Relaxed structures from a DFT study of BBB adsorbed on Ru(10-15)

They can include metastable forms and reference structures, such as a clean host or a free molecule. Learned potentials proposed many of the starting structures, and made any amorphous part.

A slab (B3Ru80), relaxed in rev-vdW-DF2 with the first 40 atoms held:
83
Lattice="12.5651 0 0 -1.1695 10.7792 0 0 0 20" pbc="T T F"
Ru 6.883 0.747 6
Ru 6.591 3.442 6
Ru 6.299 6.136 6
Ru 6.006 8.831 6
Ru 0.308 0.034 6.134
Ru 0.016 2.728 6.134
Ru -0.276 5.423 6.134
Ru -0.569 8.118 6.134
Ru 4.544 1.856 6.803
Ru 4.252 4.551 6.803
Ru 3.96 7.246 6.803
Ru 3.667 9.941 6.803
Ru 10.535 1.143 6.937
Ru 10.242 3.838 6.937
Ru 9.95 6.533 6.937
Ru 9.657 9.227 6.937
Ru 2.498 0.271 7.607
Ru 2.205 2.966 7.607
Ru 1.913 5.661 7.607
Ru 1.621 8.355 7.607
Ru 8.196 2.252 7.741
Ru 7.903 4.947 7.741
Ru 7.611 7.642 7.741
Ru 7.318 10.337 7.741
Ru 0.159 1.381 8.411
Ru -0.134 4.075 8.411
Ru -0.426 6.77 8.411
Ru -0.718 9.465 8.411
Ru 6.149 0.667 8.544
Ru 5.857 3.362 8.544
Ru 5.564 6.057 8.544
Ru 5.272 8.752 8.544
Ru 10.385 2.49 9.214
Ru 10.092 5.185 9.214
Ru 9.8 7.88 9.214
Ru 9.508 10.574 9.214
Ru 3.81 1.777 9.348
Ru 3.518 4.471 9.348
Ru 3.225 7.166 9.348
Ru 2.933 9.861 9.348
Ru 8.308 0.927 9.992
Ru 8.028 3.608 9.995
Ru 7.737 6.282 9.995
Ru 7.437 8.961 9.991
Ru 1.763 0.191 10.139
Ru 1.469 2.884 10.132
Ru 1.185 5.581 10.119
Ru 0.887 8.278 10.135
Ru 6.004 2.011 10.811
Ru 5.703 4.708 10.81
Ru 5.422 7.411 10.813
Ru 5.167 10.104 10.846
Ru 11.98 1.283 10.952
Ru 11.678 3.992 10.952
Ru 11.384 6.689 10.952
Ru 11.099 9.4 10.952
Ru 8.757 10.492 11.601
Ru 3.931 0.425 11.662
Ru 9.626 2.471 11.709
Ru 3.622 3.101 11.666
Ru 9.332 5.102 11.729
Ru 3.337 5.825 11.667
Ru 9.054 7.735 11.709
Ru 3.05 8.52 11.656
Ru 1.288 4.245 12.335
Ru 0.992 6.908 12.338
Ru 1.544 1.532 12.361
Ru 0.663 9.611 12.362
Ru 7.249 3.538 12.478
Ru 6.96 6.184 12.48
Ru 7.654 0.816 12.628
Ru 6.772 8.932 12.626
Ru 11.806 2.623 13.114
Ru 11.609 5.348 13.101
Ru 11.217 8.054 13.114
Ru 5.334 1.934 13.24
Ru 5.005 4.631 13.24
Ru 4.747 7.341 13.238
Ru 10.759 10.707 13.179
B 9.954 1.188 13.328
B 9.099 9.059 13.328
Ru 4.431 10.025 13.253
B 8.166 10.429 13.711

A slab (B3Ru80), relaxed in rev-vdW-DF2 with the first 40 atoms held:
83
Lattice="12.5651 0 0 -1.1695 10.7792 0 0 0 20" pbc="T T F"
Ru 6.883 0.747 6
Ru 6.591 3.442 6
Ru 6.299 6.136 6
Ru 6.006 8.831 6
Ru 0.308 0.034 6.134
Ru 0.016 2.728 6.134
Ru -0.276 5.423 6.134
Ru -0.569 8.118 6.134
Ru 4.544 1.856 6.803
Ru 4.252 4.551 6.803
Ru 3.96 7.246 6.803
Ru 3.667 9.941 6.803
Ru 10.535 1.143 6.937
Ru 10.242 3.838 6.937
Ru 9.95 6.533 6.937
Ru 9.657 9.227 6.937
Ru 2.498 0.271 7.607
Ru 2.205 2.966 7.607
Ru 1.913 5.661 7.607
Ru 1.621 8.355 7.607
Ru 8.196 2.252 7.741
Ru 7.903 4.947 7.741
Ru 7.611 7.642 7.741
Ru 7.318 10.337 7.741
Ru 0.159 1.381 8.411
Ru -0.134 4.075 8.411
Ru -0.426 6.77 8.411
Ru -0.718 9.465 8.411
Ru 6.149 0.667 8.544
Ru 5.857 3.362 8.544
Ru 5.564 6.057 8.544
Ru 5.272 8.752 8.544
Ru 10.385 2.49 9.214
Ru 10.092 5.185 9.214
Ru 9.8 7.88 9.214
Ru 9.508 10.574 9.214
Ru 3.81 1.777 9.348
Ru 3.518 4.471 9.348
Ru 3.225 7.166 9.348
Ru 2.933 9.861 9.348
Ru 8.349 0.909 10.008
Ru 8.063 3.602 10.002
Ru 7.765 6.29 10.011
Ru 7.476 8.992 9.993
Ru 1.76 0.187 10.133
Ru 1.484 2.887 10.13
Ru 1.176 5.586 10.133
Ru 0.873 8.275 10.107
Ru 5.988 2.014 10.807
Ru 5.696 4.708 10.807
Ru 5.414 7.409 10.825
Ru 5.121 10.095 10.826
Ru 11.969 1.301 10.932
Ru 11.672 3.995 10.938
Ru 11.37 6.685 10.915
Ru 11.076 9.38 10.913
Ru 3.941 0.453 11.633
Ru 3.362 5.793 11.631
Ru 3.108 8.518 11.579
Ru 9.632 2.412 11.739
Ru 3.638 3.121 11.667
Ru 9.342 5.093 11.745
Ru 9.027 7.792 11.759
Ru 8.743 10.499 11.751
Ru 1.558 1.557 12.347
Ru 1.272 4.203 12.344
Ru 0.967 6.917 12.448
Ru 0.671 9.62 12.445
Ru 7.552 0.821 12.481
Ru 7.255 3.515 12.47
Ru 6.965 6.21 12.484
Ru 6.772 8.914 12.455
Ru 11.878 2.654 13.084
Ru 11.574 5.339 13.079
Ru 11.222 8.032 13.074
Ru 10.979 10.745 13.072
Ru 5.345 1.971 13.258
Ru 5.059 4.61 13.259
Ru 4.791 7.352 13.327
Ru 4.5 10.017 13.327
B 2.815 6.822 13.406
B 2.456 10.11 13.408
B 2.25 8.424 13.561

A slab (B3Ru80), relaxed in rev-vdW-DF2 with the first 40 atoms held:
83
Lattice="12.5651 0 0 -1.1695 10.7792 0 0 0 20" pbc="T T F"
Ru 6.883 0.747 6
Ru 6.591 3.442 6
Ru 6.299 6.136 6
Ru 6.006 8.831 6
Ru 0.308 0.034 6.134
Ru 0.016 2.728 6.134
Ru -0.276 5.423 6.134
Ru -0.569 8.118 6.134
Ru 4.544 1.856 6.803
Ru 4.252 4.551 6.803
Ru 3.96 7.246 6.803
Ru 3.667 9.941 6.803
Ru 10.535 1.143 6.937
Ru 10.242 3.838 6.937
Ru 9.95 6.533 6.937
Ru 9.657 9.227 6.937
Ru 2.498 0.271 7.607
Ru 2.205 2.966 7.607
Ru 1.913 5.661 7.607
Ru 1.621 8.355 7.607
Ru 8.196 2.252 7.741
Ru 7.903 4.947 7.741
Ru 7.611 7.642 7.741
Ru 7.318 10.337 7.741
Ru 0.159 1.381 8.411
Ru -0.134 4.075 8.411
Ru -0.426 6.77 8.411
Ru -0.718 9.465 8.411
Ru 6.149 0.667 8.544
Ru 5.857 3.362 8.544
Ru 5.564 6.057 8.544
Ru 5.272 8.752 8.544
Ru 10.385 2.49 9.214
Ru 10.092 5.185 9.214
Ru 9.8 7.88 9.214
Ru 9.508 10.574 9.214
Ru 3.81 1.777 9.348
Ru 3.518 4.471 9.348
Ru 3.225 7.166 9.348
Ru 2.933 9.861 9.348
Ru 8.354 0.907 9.993
Ru 8.057 3.604 10.008
Ru 7.77 6.296 10.002
Ru 7.473 8.985 10.011
Ru 1.75 0.191 10.107
Ru 1.467 2.882 10.133
Ru 1.192 5.582 10.13
Ru 0.884 8.28 10.133
Ru 5.998 2.01 10.826
Ru 5.696 4.709 10.807
Ru 5.404 7.403 10.807
Ru 5.121 10.104 10.825
Ru 11.954 1.295 10.914
Ru 11.677 3.995 10.932
Ru 11.38 6.689 10.938
Ru 11.078 9.38 10.915
Ru 3.985 0.434 11.578
Ru 3.649 3.147 11.632
Ru 3.07 8.489 11.631
Ru 9.339 5.107 11.739
Ru 3.346 5.816 11.667
Ru 9.049 7.787 11.745
Ru 9.621 2.415 11.75
Ru 8.736 10.486 11.759
Ru 1.266 4.252 12.347
Ru 0.98 6.898 12.344
Ru 1.548 1.538 12.446
Ru 0.675 9.609 12.449
Ru 7.649 0.829 12.455
Ru 7.26 3.516 12.481
Ru 6.962 6.21 12.47
Ru 6.673 8.905 12.483
Ru 11.857 2.661 13.073
Ru 11.586 5.349 13.083
Ru 11.282 8.034 13.079
Ru 10.93 10.727 13.075
Ru 5.378 1.933 13.328
Ru 5.052 4.665 13.257
Ru 4.767 7.306 13.258
Ru 4.5 10.047 13.328
B 3.334 2.027 13.408
B 2.524 9.521 13.405
B 3.116 0.341 13.557
